Relaxed structures from a DFT study of these cases:
- tetrakis(tert-butoxo)hafnium adsorbed on a full inhibitor layer of (dimethylamino)trimethylsilane (bound by SiMe3(NMe2) → SiC5H14N* + ½ H2; 2.0 per nm²) on bare W(110)
- the reaction Hf(OtBu)4 → C16H35HfO4* + H* (by C-H scission; Hf(OtBu)4 = tetrakis(tert-butoxo)hafnium) at a full inhibitor layer of (dimethylamino)trimethylsilane (bound by SiMe3(NMe2) → SiC5H14N* + ½ H2; 2.0 per nm²) on bare W(110)
- the reaction [C5H14NSi]* + Hf(OtBu)4 → OtBu* + [C5H14NSi]Hf(OtBu)3* (Hf(OtBu)4 = tetrakis(tert-butoxo)hafnium) at a full inhibitor layer of (dimethylamino)trimethylsilane (bound by SiMe3(NMe2) → SiC5H14N* + ½ H2; 2.0 per nm²) on bare W(110)
- the reaction Hf(OtBu)4 → Hf(OtBu)3* + OtBu* (Hf(OtBu)4 = tetrakis(tert-butoxo)hafnium) at a full inhibitor layer of (dimethylamino)trimethylsilane (bound by SiMe3(NMe2) → SiC5H14N* + ½ H2; 2.0 per nm²) on bare W(110)
- tetrakis(tert-butoxo)hafnium adsorbed on a full inhibitor layer of (dimethylamino)trimethylsilane (bound by SiMe3(NMe2) → SiC5H14N* + ½ H2; 2.0 per nm²), less one molecule per cell, on bare W(110)
- the reaction Hf(OtBu)4 → C16H35HfO4* + H* (by C-H scission; Hf(OtBu)4 = tetrakis(tert-butoxo)hafnium) at a full inhibitor layer of (dimethylamino)trimethylsilane (bound by SiMe3(NMe2) → SiC5H14N* + ½ H2; 2.0 per nm²), less one molecule per cell, on bare W(110)

They can include metastable forms and reference structures, such as a clean host or a free molecule. Learned potentials proposed many of the starting structures, and made any amorphous part.

A slab (C31H78HfN3O4Si3W84), relaxed in r2SCAN+rVV10 with the first 42 atoms held:
204
Lattice="12.9382 0 0 -5.9863 11.47 0 0 0 32.5" pbc="T T F"
W 3.862 0.273 6
W 11.586 0.819 6
W 6.373 1.365 6
W 1.159 1.912 6
W 8.883 2.458 6
W 3.669 3.004 6
W -1.545 3.55 6
W 6.179 4.096 6
W 0.965 4.643 6
W 8.69 5.189 6
W 3.476 5.735 6
W -1.738 6.281 6
W 5.986 6.827 6
W 0.772 7.374 6
W 8.497 7.92 6
W 3.283 8.466 6
W -1.931 9.012 6
W 5.793 9.558 6
W 0.579 10.104 6
W -4.635 10.651 6
W 3.09 11.197 6
W 0 0 8.235
W 7.724 0.546 8.235
W 2.51 1.092 8.235
W 10.235 1.639 8.235
W 5.021 2.185 8.235
W -0.193 2.731 8.235
W 7.531 3.277 8.235
W 2.317 3.823 8.235
W 10.042 4.37 8.235
W 4.828 4.916 8.235
W -0.386 5.462 8.235
W 7.338 6.008 8.235
W 2.124 6.554 8.235
W -3.09 7.101 8.235
W 4.635 7.647 8.235
W -0.579 8.193 8.235
W 7.145 8.739 8.235
W 1.931 9.285 8.235
W -3.283 9.832 8.235
W 4.441 10.378 8.235
W -0.772 10.924 8.235
W 5.804 9.545 10.442
W 3.87 0.27 10.471
W 11.588 0.825 10.47
W 6.37 1.38 10.465
W 1.167 1.92 10.477
W 8.884 2.461 10.489
W 3.668 2.987 10.474
W -1.541 3.55 10.463
W 6.183 4.112 10.476
W 0.957 4.64 10.475
W 8.684 5.183 10.489
W 3.471 5.725 10.466
W -1.745 6.263 10.483
W 5.978 6.828 10.468
W 0.776 7.387 10.478
W 8.488 7.904 10.475
W 3.281 8.472 10.479
W -1.935 9.013 10.463
W 0.586 10.112 10.487
W -4.625 10.667 10.472
W 3.075 11.188 10.473
W 0.022 0.026 12.601
W 10.282 1.655 12.613
W 5.064 2.176 12.607
W 2.294 3.859 12.647
W 4.781 4.919 12.613
W -0.408 5.476 12.628
W 2.113 6.58 12.625
W -3.117 7.086 12.634
W 4.588 7.67 12.605
W -0.592 8.188 12.615
W 7.128 8.769 12.6
W -3.275 9.814 12.605
W 4.433 10.352 12.618
W -0.74 10.917 12.608
W 7.77 0.52 12.674
W 2.519 1.068 12.745
W -0.171 2.714 12.693
W 7.557 3.263 12.67
W 9.995 4.38 12.728
W 7.29 6.057 12.731
W 1.875 9.248 12.809
C 9.445 0.264 14.305
H 4.291 10.907 14.478
C 0.843 3.496 14.575
H 10.008 1.139 14.738
H 7.898 3.365 14.734
C 8.938 3.835 14.663
H 1.898 3.951 14.654
H -2.964 7.47 15.03
N 2.513 1.092 15.12
H 0.272 4.296 15.076
N 7.15 6.101 15.12
H 4.607 1.205 15.155
H 9.53 3.092 15.213
H 5.068 5.732 15.162
H 7.788 8.129 15.199
N 1.784 9.417 15.22
H 12.326 0.165 15.251
H -0.036 8.345 15.348
H -0.223 10.106 15.344
H -2.619 10.642 15.342
H -4.39 10.655 15.336
H 3.803 2.77 15.351
H 6.07 4.29 15.421
H 2.116 7.347 15.444
H 6.037 7.883 15.352
H 3.583 8.33 15.516
H 6.562 1.206 15.588
C 3.759 1.715 15.627
C 5.984 5.353 15.645
C 7.017 7.483 15.633
Si 1.065 2.029 15.704
Si 8.698 5.357 15.707
C 0.392 9.286 15.715
Si 2.447 11.048 15.717
C -3.506 11.19 15.686
H -1.949 6.265 15.8
C -2.948 6.7 15.82
C 2.538 8.285 15.82
C -0.381 0.898 16.031
H 11.672 1.532 16.147
C 7.163 0.769 16.384
H 3.844 1.608 16.714
H 5.886 5.495 16.73
H 7.111 7.502 16.728
H -3.075 7.229 16.773
H 0.366 9.274 16.817
H -3.499 11.22 16.785
H 7.724 1.58 16.864
H 2.463 8.294 16.915
H 4.47 10.113 16.896
H 12.713 0.365 16.973
H 0.065 6.766 17.022
H 6.512 0.325 17.139
C 3.613 10.735 17.162
H -0.632 5.161 17.277
C 1.502 2.61 17.446
H 9.987 0.227 17.508
H 2.28 3.376 17.478
C 8.463 4.822 17.501
H 1.11 5.409 17.472
H 7.753 4.001 17.62
C 0.129 5.861 17.627
H 7.255 9.49 17.753
H 0.603 3.026 17.906
H 9.434 4.48 17.877
H 3.099 10.266 18.008
H 1.824 1.773 18.072
H 8.156 5.651 18.148
H -1.591 11.199 18.312
H 6.39 7.327 18.81
C 7.255 9.932 18.751
H -4.907 10.7 18.782
H 6.286 10.409 18.918
H 1.071 8.015 19.014
H 4.682 1.299 19.086
C -0.097 6.199 19.094
H 0.632 10.353 19.126
C 4.283 0.295 19.24
O -1.33 6.9 19.195
H 3.217 0.376 19.467
H 1.991 6.596 19.548
O -4.161 8.252 19.504
H -1.018 4.311 19.588
C 1.023 7.1 19.608
C 6.448 7.795 19.794
C 7.531 8.869 19.808
H 6.962 0.412 19.95
H 0.728 4.358 19.897
C -0.197 4.937 19.944
H 5.471 8.224 20.03
C 0.502 10.904 20.06
Hf -2.401 8.051 20.316
C -0.983 11.047 20.376
H 6.679 7.021 20.529
O -1.543 9.755 20.5
H 0.842 7.377 20.651
H 1.008 10.356 20.857
H -0.392 5.203 20.985
C 7.617 9.516 21.19
H -4.522 10.263 21.207
H 6.682 10.014 21.455
H 5.216 1.323 21.645
C 4.801 0.315 21.695
H 3.736 0.388 21.926
H 7.831 8.758 21.948
O -2.548 7.288 22.073
H -0.693 11.246 22.507
H -1.462 5.236 23.325
H -0.362 6.624 23.388
H 8.986 5.593 23.494
C -2.455 7.147 23.477
H -1.288 8.949 23.694
C -1.291 6.21 23.785
H 8.34 7.221 23.753
H -3.034 9.199 23.827
C 9.172 6.552 23.981
C -2.215 8.525 24.085
H -1.176 6.071 24.862
H 9.204 6.396 25.061
H -2.141 8.467 25.173

A slab (C31H78HfN3O4Si3W84), relaxed in r2SCAN+rVV10 with the first 42 atoms held:
204
Lattice="12.9382 0 0 -5.9863 11.47 0 0 0 32.5" pbc="T T F"
W 3.862 0.273 6
W 11.586 0.819 6
W 6.373 1.365 6
W 1.159 1.912 6
W 8.883 2.458 6
W 3.669 3.004 6
W -1.545 3.55 6
W 6.179 4.096 6
W 0.965 4.643 6
W 8.69 5.189 6
W 3.476 5.735 6
W -1.738 6.281 6
W 5.986 6.827 6
W 0.772 7.374 6
W 8.497 7.92 6
W 3.283 8.466 6
W -1.931 9.012 6
W 5.793 9.558 6
W 0.579 10.104 6
W -4.635 10.651 6
W 3.09 11.197 6
W 0 0 8.235
W 7.724 0.546 8.235
W 2.51 1.092 8.235
W 10.235 1.639 8.235
W 5.021 2.185 8.235
W -0.193 2.731 8.235
W 7.531 3.277 8.235
W 2.317 3.823 8.235
W 10.042 4.37 8.235
W 4.828 4.916 8.235
W -0.386 5.462 8.235
W 7.338 6.008 8.235
W 2.124 6.554 8.235
W -3.09 7.101 8.235
W 4.635 7.647 8.235
W -0.579 8.193 8.235
W 7.145 8.739 8.235
W 1.931 9.285 8.235
W -3.283 9.832 8.235
W 4.441 10.378 8.235
W -0.772 10.924 8.235
W 5.806 9.547 10.444
W 3.867 0.268 10.477
W 11.584 0.822 10.467
W 6.367 1.377 10.466
W 1.168 1.917 10.476
W 8.882 2.458 10.487
W 3.671 2.984 10.465
W -1.54 3.553 10.466
W 6.185 4.114 10.471
W 0.956 4.642 10.47
W 8.685 5.183 10.488
W 3.474 5.728 10.458
W -1.745 6.266 10.482
W 5.983 6.831 10.467
W 0.773 7.385 10.482
W 8.491 7.906 10.478
W 3.282 8.473 10.476
W -1.932 9.015 10.469
W 0.582 10.109 10.489
W -4.622 10.669 10.479
W 3.07 11.185 10.473
W 0.027 0.031 12.611
W 10.268 1.647 12.613
W 5.056 2.176 12.599
W 2.302 3.871 12.61
W 4.791 4.925 12.602
W 2.132 6.587 12.615
W -3.106 7.081 12.628
W 4.601 7.671 12.6
W -0.586 8.179 12.624
W 7.135 8.771 12.605
W -3.274 9.825 12.618
W 4.442 10.358 12.616
W -0.749 10.915 12.627
W 7.764 0.506 12.671
W -0.192 2.705 12.664
W 7.552 3.258 12.663
W 9.987 4.374 12.728
W -0.397 5.455 12.657
W 7.301 6.056 12.734
W 2.503 1.096 12.772
W 1.889 9.231 12.817
C 9.406 0.267 14.311
C 0.718 3.71 14.443
H 1.789 4.147 14.541
H 4.232 10.903 14.5
H 7.891 3.31 14.714
C 8.932 3.786 14.651
H 9.958 1.125 14.777
H 0.171 4.545 14.938
H 4.567 1.736 15.137
H 5.076 5.764 15.142
N 7.166 6.079 15.127
H -2.792 7.306 15.092
N 2.48 1.4 15.155
H 9.521 3.039 15.198
N 1.966 9.304 15.204
H 3.606 3.202 15.338
H 6.132 7.911 15.307
H 7.895 8.069 15.301
H 12.353 0.311 15.364
H 6.035 4.29 15.377
H 2.764 7.361 15.416
H 3.977 8.645 15.375
H -0.148 9.471 15.416
H 5.931 0.267 15.52
H -4.282 10.923 15.51
H -2.521 11.042 15.532
C 3.672 2.151 15.62
C 5.975 5.35 15.626
H 0.496 7.835 15.554
Si 0.968 2.295 15.66
Si 8.688 5.287 15.713
C 7.064 7.457 15.659
Si 2.327 11.03 15.668
C 2.54 0.076 15.826
C 2.99 8.378 15.754
C 0.677 8.882 15.817
C -2.903 6.565 15.899
H -1.938 6.057 15.971
C -0.387 1.09 16.106
C 6.767 0.452 16.193
H 6.957 1.53 16.169
H 11.626 1.659 16.236
H 3.788 2.059 16.706
H 5.868 5.47 16.713
H -3.066 7.129 16.824
H 7.061 7.452 16.758
H 2.537 0.195 16.92
H 2.993 8.406 16.85
H 0.712 8.981 16.912
H -0.153 0.614 17.066
H 4.367 10.522 17.064
H 6.492 0.167 17.214
H 2.042 3.972 17.214
C 3.396 10.997 17.219
C 1.345 3.136 17.311
H 9.57 0.56 17.526
H 7.673 3.882 17.545
C 8.389 4.704 17.485
H 0.405 3.537 17.705
H -0.571 7.04 17.718
H -4.387 9.576 17.768
H 9.339 4.34 17.893
H 5.588 2.256 18.09
H 1.74 2.448 18.064
H 8.044 5.506 18.145
H 2.888 10.499 18.052
H 1.846 7.205 18.312
H -0.737 5.553 18.664
C -0.784 6.643 18.71
H 8.591 8.083 18.717
C -4.724 9.108 18.695
H 7.121 9.077 18.691
H 7.87 1.558 18.851
H 1.581 0.344 18.968
H -1.801 6.937 18.984
C 5.32 2.512 19.115
H 4.248 2.342 19.246
H 5.526 3.574 19.274
H 1.784 5.754 19.323
C 1.639 6.837 19.318
C 0.213 7.195 19.722
O 0.097 8.613 19.735
O -2.792 9.912 19.83
O 5.792 0.289 19.859
C 7.611 1.829 19.875
C -4.204 9.88 19.902
H -5.81 11.345 19.939
C -4.719 11.316 19.887
H 7.914 2.864 20.046
H 2.352 7.292 20.008
C 6.112 1.652 20.095
Hf -0.971 10.08 20.431
H 8.169 1.18 20.554
H 1.673 0.4 20.737
C -0.095 6.663 21.119
H 0.002 5.576 21.155
H -4.211 8.161 21.212
C -4.605 9.18 21.198
H 7.246 9.135 21.299
H -1.118 6.925 21.406
C 5.737 2.004 21.532
H 4.666 1.854 21.689
H 5.977 3.045 21.756
H 0.59 7.1 21.848
H -4.197 9.72 22.055
H 6.281 1.363 22.229
O -0.999 9.999 22.337
H -2.683 8.531 23.726
H -1.086 7.766 23.776
C -1.035 9.926 23.75
H 0.984 9.174 23.866
H -2.87 11.061 23.855
H 4.585 0.575 23.97
H 0.863 10.939 23.95
C -1.68 8.602 24.148
C 0.398 10.003 24.266
C -1.86 11.101 24.268
H -1.753 8.519 25.235
H 0.424 9.953 25.356
H -1.93 11.077 25.357

A slab (C31H78HfN3O4Si3W84), relaxed in r2SCAN+rVV10 with the first 42 atoms held:
204
Lattice="12.9382 0 0 -5.9863 11.47 0 0 0 32.5" pbc="T T F"
W 3.862 0.273 6
W 11.586 0.819 6
W 6.373 1.365 6
W 1.159 1.912 6
W 8.883 2.458 6
W 3.669 3.004 6
W -1.545 3.55 6
W 6.179 4.096 6
W 0.965 4.643 6
W 8.69 5.189 6
W 3.476 5.735 6
W -1.738 6.281 6
W 5.986 6.827 6
W 0.772 7.374 6
W 8.497 7.92 6
W 3.283 8.466 6
W -1.931 9.012 6
W 5.793 9.558 6
W 0.579 10.104 6
W -4.635 10.651 6
W 3.09 11.197 6
W 0 0 8.235
W 7.724 0.546 8.235
W 2.51 1.092 8.235
W 10.235 1.639 8.235
W 5.021 2.185 8.235
W -0.193 2.731 8.235
W 7.531 3.277 8.235
W 2.317 3.823 8.235
W 10.042 4.37 8.235
W 4.828 4.916 8.235
W -0.386 5.462 8.235
W 7.338 6.008 8.235
W 2.124 6.554 8.235
W -3.09 7.101 8.235
W 4.635 7.647 8.235
W -0.579 8.193 8.235
W 7.145 8.739 8.235
W 1.931 9.285 8.235
W -3.283 9.832 8.235
W 4.441 10.378 8.235
W -0.772 10.924 8.235
W -1.537 3.569 10.443
W 5.797 9.541 10.437
W 3.87 0.267 10.48
W 11.595 0.813 10.452
W 6.373 1.382 10.466
W 1.176 1.91 10.466
W 8.886 2.469 10.473
W 3.661 2.977 10.49
W 6.182 4.109 10.472
W 0.971 4.648 10.479
W 8.679 5.184 10.477
W 3.47 5.731 10.468
W -1.746 6.267 10.483
W 5.971 6.825 10.465
W 0.77 7.373 10.511
W 8.485 7.902 10.473
W 3.266 8.462 10.5
W -1.929 9.008 10.472
W 0.588 10.108 10.501
W -4.617 10.664 10.481
W 3.077 11.192 10.474
W 10.32 1.668 12.572
W 5.09 2.179 12.613
W -0.167 2.672 12.598
W 2.348 3.832 12.63
W 4.791 4.909 12.622
W -3.148 7.109 12.616
W 4.553 7.666 12.609
W -0.586 8.224 12.638
W 7.094 8.757 12.587
W -3.286 9.805 12.611
W 4.439 10.357 12.621
W -0.729 10.927 12.606
W 6.958 11.429 12.595
W 7.796 0.548 12.677
W 7.576 3.273 12.665
W 10.027 4.368 12.741
W -0.421 5.458 12.749
W 7.263 6.045 12.702
W 2.063 6.562 12.712
W 2.541 1.063 12.832
W 1.906 9.298 12.822
H -1.697 4.969 13.999
C 9.547 0.409 14.271
C 1.475 2.588 14.332
H 0.34 2.746 14.484
H 4.333 11.004 14.468
H 10.209 1.28 14.605
H 7.9 3.358 14.715
H 1.915 3.579 14.673
C 8.91 3.894 14.673
C 0.327 6.421 14.682
H 1.383 6.86 14.665
H -3.415 7.589 14.748
H -0.258 7.37 14.792
H -2.634 9.712 14.855
H 4.94 5.52 15.049
H 4.963 0.037 15.117
N 6.989 6.05 15.091
N 2.878 0.26 15.227
H 9.525 3.184 15.242
H 7.439 8.126 15.195
H 5.72 7.716 15.275
H -4.357 10.028 15.286
H 6.047 4.156 15.357
H 6.625 11.364 15.369
H 6.578 1.417 15.511
H 4.426 1.669 15.504
H 3.084 7.828 15.536
N 2.148 9.721 15.455
C -3.326 10.31 15.493
C 5.87 5.21 15.565
H -2.175 6.648 15.61
C -3.229 6.9 15.604
C 6.718 7.41 15.599
H 4.191 9.18 15.584
C 4.22 0.611 15.685
H -0.202 3.714 15.726
Si 8.579 5.423 15.668
H 0.064 9.902 15.733
Si 1.651 1.407 15.757
Si 2.602 11.428 15.788
C 3.223 8.83 15.944
H -1.608 4.695 16.046
H 2.281 4.991 15.992
C 0.056 0.545 16.165
C 0.257 5.798 16.156
H 0.733 8.343 16.189
C 0.916 9.407 16.196
C 7.228 1.108 16.326
C -0.571 4.533 16.329
H 12.226 1.298 16.364
H -3.411 7.534 16.481
H -3.063 10.037 16.525
H 5.705 5.353 16.643
H 7.734 2.001 16.707
C 1.673 5.579 16.684
H 6.759 7.44 16.698
H 4.346 0.387 16.755
H 2.161 6.542 16.821
O -0.357 6.75 17.041
H 3.241 8.79 17.042
H 6.643 0.687 17.148
H -5.811 11.415 17.074
H 3.082 2.9 17.195
H 4.667 10.891 17.166
C 2.228 2.235 17.336
H 0.987 9.712 17.254
C 3.739 11.448 17.293
H -0.539 4.243 17.383
H 9.989 1.019 17.508
C 8.427 4.989 17.496
H 7.762 4.141 17.681
H 1.64 5.074 17.653
H 1.409 2.825 17.753
H 9.418 4.72 17.875
H -4.814 9.345 17.958
H 2.503 1.481 18.08
H 8.083 5.835 18.097
H 3.228 11.061 18.179
H -2.833 10.791 18.647
O -2.618 8.17 18.747
Hf -1.039 7.026 18.83
H -1.423 2.774 18.879
H 2.718 7.95 19.018
H 7.669 7.963 18.964
C 8.085 8.972 18.983
H 1.483 10.138 19.421
H 9.933 3.176 19.565
O -1.454 5.325 19.622
C -3.452 8.953 19.588
H 7.416 9.613 19.562
C -2.874 10.364 19.65
C 10.981 2.994 19.806
H 0.672 3.774 19.871
O 0.258 7.882 19.949
H -1.857 10.333 20.049
C 2.632 7.716 20.081
H 2.572 6.631 20.189
H -3.48 11.016 20.282
H 11.042 2.116 20.452
C -1.351 4.214 20.495
C 1.431 9.886 20.481
H 3.532 8.068 20.589
C 1.381 8.371 20.657
C 0.127 3.978 20.796
H 9.094 7.296 20.917
H 0.533 10.345 20.9
C -3.482 8.325 20.98
H 2.303 10.31 20.982
H 0.56 4.865 21.262
H -2.476 8.314 21.41
H 0.262 3.129 21.469
H 9.774 4.739 21.538
H -4.134 8.883 21.655
C -2.116 4.545 21.773
C 1.208 8.012 22.129
H -1.694 5.436 22.243
H 1.155 6.929 22.251
H 10.873 3.719 22.485
H 0.286 8.45 22.517
H 2.046 8.385 22.722

A slab (C31H78HfN3O4Si3W84), relaxed in r2SCAN+rVV10 with the first 42 atoms held:
204
Lattice="12.9382 0 0 -5.9863 11.47 0 0 0 32.5" pbc="T T F"
W 3.862 0.273 6
W 11.586 0.819 6
W 6.373 1.365 6
W 1.159 1.912 6
W 8.883 2.458 6
W 3.669 3.004 6
W -1.545 3.55 6
W 6.179 4.096 6
W 0.965 4.643 6
W 8.69 5.189 6
W 3.476 5.735 6
W -1.738 6.281 6
W 5.986 6.827 6
W 0.772 7.374 6
W 8.497 7.92 6
W 3.283 8.466 6
W -1.931 9.012 6
W 5.793 9.558 6
W 0.579 10.104 6
W -4.635 10.651 6
W 3.09 11.197 6
W 0 0 8.235
W 7.724 0.546 8.235
W 2.51 1.092 8.235
W 10.235 1.639 8.235
W 5.021 2.185 8.235
W -0.193 2.731 8.235
W 7.531 3.277 8.235
W 2.317 3.823 8.235
W 10.042 4.37 8.235
W 4.828 4.916 8.235
W -0.386 5.462 8.235
W 7.338 6.008 8.235
W 2.124 6.554 8.235
W -3.09 7.101 8.235
W 4.635 7.647 8.235
W -0.579 8.193 8.235
W 7.145 8.739 8.235
W 1.931 9.285 8.235
W -3.283 9.832 8.235
W 4.441 10.378 8.235
W -0.772 10.924 8.235
W -1.54 3.565 10.441
W 5.796 9.549 10.45
W 3.868 0.27 10.484
W 11.595 0.811 10.466
W 6.372 1.382 10.47
W 1.175 1.911 10.466
W 8.881 2.46 10.479
W 3.66 2.978 10.49
W 6.184 4.108 10.475
W 0.969 4.646 10.48
W 8.686 5.185 10.483
W 3.477 5.728 10.458
W -1.743 6.272 10.49
W 5.978 6.826 10.464
W 0.764 7.363 10.486
W 8.489 7.905 10.475
W 3.279 8.463 10.48
W -1.935 9.008 10.471
W 0.581 10.112 10.483
W -4.619 10.667 10.488
W 3.085 11.204 10.48
W 10.31 1.663 12.595
W 5.093 2.178 12.622
W -0.188 2.702 12.612
W 2.343 3.835 12.631
W 4.788 4.904 12.621
W -3.14 7.11 12.644
W 4.554 7.678 12.602
W 7.103 8.763 12.599
W 1.931 9.301 12.643
W -3.28 9.796 12.617
W -0.713 10.925 12.595
W 6.948 11.431 12.604
W 7.805 0.541 12.736
W 7.569 3.272 12.664
W 10.012 4.371 12.713
W -0.379 5.469 12.724
W 7.252 6.056 12.7
W 2.075 6.56 12.699
W -0.552 8.22 12.65
W 4.422 10.363 12.68
W 2.552 1.07 12.829
H -2.045 5.684 13.729
C 1.458 2.604 14.321
C 9.487 0.478 14.392
H 0.332 2.802 14.505
C 0.373 6.625 14.549
H 10.274 1.312 14.56
H 1.456 7.026 14.559
H 4.162 11.013 14.594
H 7.894 3.404 14.709
H 1.935 3.575 14.676
C 8.894 3.956 14.661
H -0.166 7.625 14.677
H -3.404 7.649 14.771
H -2.537 9.759 14.828
H 4.91 5.509 15.032
N 6.95 6.076 15.09
H 4.998 0.071 15.186
N 2.908 0.289 15.202
H 9.521 3.251 15.22
H 7.354 8.163 15.182
H -4.278 10.019 15.236
H 5.642 7.72 15.265
H 6.764 11.176 15.258
H 6.041 4.165 15.354
H 6.571 1.435 15.527
H 4.436 1.721 15.475
C -3.258 10.33 15.457
C 5.842 5.216 15.555
C 6.647 7.433 15.588
H 1.356 9.061 15.567
C 4.232 0.67 15.693
Si 1.633 1.389 15.719
H -1.486 4.834 15.737
Si 8.546 5.473 15.674
C -3.297 6.977 15.653
H 0.016 3.939 15.789
H -2.241 6.765 15.776
H 3.801 8.83 15.829
H 2.279 5.194 15.926
C 0.059 0.457 16.023
H 12.174 1.171 16.042
C 0.288 6.066 16.049
Si 8.778 0.491 16.176
C -0.513 4.781 16.221
C 7.184 1.415 16.425
H -3.583 7.618 16.496
C 1.379 9.601 16.526
H -3.003 10.056 16.49
H 0.511 10.263 16.545
H 5.663 5.36 16.631
C 1.708 5.859 16.579
H 2.234 6.815 16.622
H 7.423 2.446 16.688
H 6.689 7.471 16.687
C 3.752 9.446 16.741
N 2.608 10.336 16.717
H 4.315 0.498 16.776
H 4.689 10.005 16.814
O -0.338 7.045 16.879
H 10.399 2.244 17.006
H -5.892 11.423 16.995
H 2.992 2.913 17.169
H 6.625 0.981 17.259
C 2.118 2.27 17.297
H -0.645 4.59 17.29
H 1.263 8.861 17.324
C 9.976 1.306 17.381
C 8.439 5.039 17.503
H 1.286 2.903 17.615
H 1.671 5.426 17.584
H 3.695 8.769 17.605
H 10.799 0.662 17.688
H 7.751 4.225 17.741
H 9.439 4.727 17.825
H -4.801 9.578 17.906
H 2.325 1.567 18.108
H 8.173 5.905 18.117
H 9.393 1.546 18.277
Hf -0.964 7.336 18.702
O -2.595 8.404 18.657
H -2.815 11.012 18.664
H 7.698 8.151 18.852
C 8.098 9.165 18.915
H -1.069 3.054 19.061
H 2.021 10.219 19.058
H 2.886 7.86 19.501
C -3.443 9.14 19.527
H 7.414 9.77 19.514
O -1.317 5.651 19.554
H 0.455 3.701 19.704
C -2.879 10.552 19.652
O 0.317 8.263 19.776
C -0.569 3.421 19.96
H 9.668 3.901 19.951
C 1.621 10.248 20.074
H -1.873 10.515 20.076
H 0.709 10.851 20.069
H -3.507 11.179 20.289
C -1.315 4.622 20.532
C 2.553 7.961 20.535
C 1.314 8.848 20.597
H -0.533 2.606 20.687
H 2.352 10.742 20.718
C 10.178 4.251 20.849
H -3.837 7.429 20.782
H 2.326 6.966 20.924
C -3.475 8.454 20.891
H 3.369 8.386 21.124
H 9.641 5.12 21.234
H -2.47 8.425 21.324
H 0.412 5.44 21.536
H 10.141 3.461 21.602
H -4.129 8.983 21.587
C -0.611 5.146 21.779
C 0.77 8.919 22.021
H -0.127 9.541 22.049
H -1.139 6.02 22.167
H 0.514 7.921 22.38
H -0.579 4.384 22.56
H 1.51 9.352 22.697

A slab (C15H42N3Si3W84), relaxed in r2SCAN+rVV10 with the first 42 atoms held:
147
Lattice="12.9382 0 0 -5.9863 11.47 0 0 0 25" pbc="T T F"
W 3.862 0.273 6
W 11.586 0.819 6
W 6.373 1.365 6
W 1.159 1.912 6
W 8.883 2.458 6
W 3.669 3.004 6
W -1.545 3.55 6
W 6.179 4.096 6
W 0.965 4.643 6
W 8.69 5.189 6
W 3.476 5.735 6
W -1.738 6.281 6
W 5.986 6.827 6
W 0.772 7.374 6
W 8.497 7.92 6
W 3.283 8.466 6
W -1.931 9.012 6
W 5.793 9.558 6
W 0.579 10.104 6
W -4.635 10.651 6
W 3.09 11.197 6
W 0 0 8.235
W 7.724 0.546 8.235
W 2.51 1.092 8.235
W 10.235 1.639 8.235
W 5.021 2.185 8.235
W -0.193 2.731 8.235
W 7.531 3.277 8.235
W 2.317 3.823 8.235
W 10.042 4.37 8.235
W 4.828 4.916 8.235
W -0.386 5.462 8.235
W 7.338 6.008 8.235
W 2.124 6.554 8.235
W -3.09 7.101 8.235
W 4.635 7.647 8.235
W -0.579 8.193 8.235
W 7.145 8.739 8.235
W 1.931 9.285 8.235
W -3.283 9.832 8.235
W 4.441 10.378 8.235
W -0.772 10.924 8.235
W 5.804 9.544 10.441
W 3.868 0.273 10.476
W 11.589 0.823 10.47
W 6.371 1.379 10.465
W 1.17 1.924 10.483
W 8.884 2.46 10.486
W 3.667 2.989 10.48
W -1.546 3.548 10.46
W 6.181 4.11 10.478
W 0.962 4.64 10.474
W 8.682 5.181 10.489
W 3.469 5.717 10.471
W -1.747 6.266 10.474
W 5.978 6.824 10.472
W 0.778 7.389 10.472
W 8.486 7.904 10.473
W 3.282 8.469 10.478
W -1.933 9.017 10.461
W 0.587 10.112 10.487
W -4.626 10.669 10.47
W 3.077 11.186 10.474
W 0.024 0.02 12.604
W 10.28 1.648 12.615
W 5.065 2.177 12.612
W 4.782 4.904 12.614
W -0.431 5.5 12.593
W 2.104 6.558 12.611
W -3.118 7.087 12.621
W 4.589 7.658 12.604
W -0.597 8.197 12.615
W 7.128 8.767 12.599
W -3.273 9.809 12.606
W 4.439 10.343 12.615
W -0.731 10.917 12.604
W 7.778 0.51 12.678
W -0.209 2.721 12.667
W 7.557 3.259 12.668
W 2.275 3.823 12.708
W 9.987 4.385 12.729
W 7.302 6.059 12.744
W 2.526 1.052 12.758
W 1.881 9.241 12.811
C 9.477 0.252 14.304
H 4.345 10.911 14.465
C 1.004 3.429 14.6
H -0.146 3.471 14.58
H 7.891 3.306 14.717
C 8.928 3.788 14.653
H 10.039 1.121 14.752
H 1.177 4.425 15.037
H 4.748 0.83 15.101
H 5.087 5.84 15.149
N 7.186 6.102 15.145
N 2.655 0.978 15.154
H 9.524 3.036 15.186
H -2.74 7.239 15.209
N 1.84 9.375 15.216
H 4.145 2.487 15.29
H 6.197 7.961 15.313
H 7.965 8.07 15.302
H -2.689 10.439 15.268
H 6.008 4.346 15.398
H 2.198 7.306 15.419
H 0.046 8.268 15.396
H -0.178 10.025 15.381
H -4.444 10.655 15.4
H 12.455 0.417 15.464
H 3.656 8.303 15.472
C 3.987 1.447 15.592
C 5.973 5.409 15.641
H 6.647 1.199 15.666
C 7.119 7.486 15.668
C 0.461 9.22 15.745
Si 2.509 11.004 15.721
C -3.482 11.074 15.689
Si 1.373 2.084 15.809
Si 8.679 5.262 15.753
C 2.617 8.246 15.795
C -2.877 6.494 16.003
H -1.928 5.953 16.074
C -0.125 1.062 16.272
C 7.247 0.718 16.436
H 11.999 1.755 16.511
H 4.107 1.359 16.68
H 5.864 5.536 16.726
H 7.116 7.491 16.769
H 0.464 9.22 16.846
H 4.574 10.067 16.819
H -3.384 11.066 16.785
H 7.831 1.497 16.939
H -3.038 7.032 16.944
H 2.563 8.25 16.89
C 3.727 10.689 17.117
H 6.595 0.262 17.184
H 0.062 0.445 17.155
H 2.814 3.552 17.244
H 10.114 0.184 17.438
C 1.998 2.844 17.41
H 7.556 3.857 17.522
C 8.318 4.639 17.497
H 1.17 3.398 17.864
H 9.24 4.212 17.906
H 3.253 10.227 17.987
H 2.332 2.103 18.14
H 8.009 5.437 18.178
